Relaxed structures from a DFT study of the etch step HCl(g) → Cl (on 2 Cu) + H (on 3 Cu) (HCl breaking its H-Cl bond) on bare Cu(110)

They can include metastable forms and reference structures, such as a clean host or a free molecule. Learned potentials proposed many of the starting structures, and made any amorphous part.

A slab (ClCu72H), relaxed in r2SCAN+rVV10 with the first 24 atoms held:
74
Lattice="10.07 0 0 0 10.6809 0 0 0 22.5" pbc="T T F"
Cu 1.259 1.78 6
Cu 3.776 1.78 6
Cu 6.294 1.78 6
Cu 8.811 1.78 6
Cu 1.259 5.34 6
Cu 3.776 5.34 6
Cu 6.294 5.34 6
Cu 8.811 5.34 6
Cu 1.259 8.901 6
Cu 3.776 8.901 6
Cu 6.294 8.901 6
Cu 8.811 8.901 6
Cu 0 0 7.259
Cu 2.518 0 7.259
Cu 5.035 0 7.259
Cu 7.552 0 7.259
Cu 0 3.56 7.259
Cu 2.518 3.56 7.259
Cu 5.035 3.56 7.259
Cu 7.552 3.56 7.259
Cu 0 7.121 7.259
Cu 2.518 7.121 7.259
Cu 5.035 7.121 7.259
Cu 7.552 7.121 7.259
Cu 1.258 1.778 8.519
Cu 3.776 1.781 8.522
Cu 6.294 1.781 8.522
Cu 8.813 1.78 8.518
Cu 1.26 5.342 8.519
Cu 3.777 5.341 8.521
Cu 6.293 5.341 8.52
Cu 8.811 5.34 8.522
Cu 1.258 8.903 8.52
Cu 3.777 8.902 8.522
Cu 6.294 8.902 8.522
Cu 8.813 8.901 8.517
Cu -0.001 0.001 9.797
Cu 2.519 0.001 9.764
Cu 5.035 0.002 9.765
Cu 7.555 0.002 9.766
Cu 0.003 3.565 9.759
Cu 2.518 3.562 9.765
Cu 5.036 3.562 9.766
Cu 7.55 3.565 9.763
Cu 0.002 7.119 9.762
Cu 2.519 7.123 9.763
Cu 5.035 7.119 9.764
Cu 7.551 7.119 9.763
Cu 1.258 1.781 11.074
Cu 3.777 1.786 11.081
Cu 6.294 1.787 11.082
Cu 8.812 1.784 11.066
Cu 1.262 5.345 11.077
Cu 3.778 5.34 11.082
Cu 6.295 5.338 11.083
Cu 8.809 5.347 11.078
Cu 1.26 8.901 11.078
Cu 3.779 8.895 11.078
Cu 6.289 8.893 11.077
Cu 8.809 8.896 11.07
Cu 5.033 0 12.215
Cu 2.512 3.563 12.216
Cu 5.039 3.562 12.221
Cu 7.569 3.558 12.225
Cu 10.062 3.573 12.212
Cu 0 7.123 12.214
Cu 2.518 7.122 12.217
Cu 5.035 7.117 12.219
Cu 7.552 7.122 12.217
Cu 2.532 10.678 12.204
Cu 7.53 10.67 12.2
Cu 0.003 10.648 12.267
H 9.329 1.971 13.747
Cl 9.571 0.914 14.534
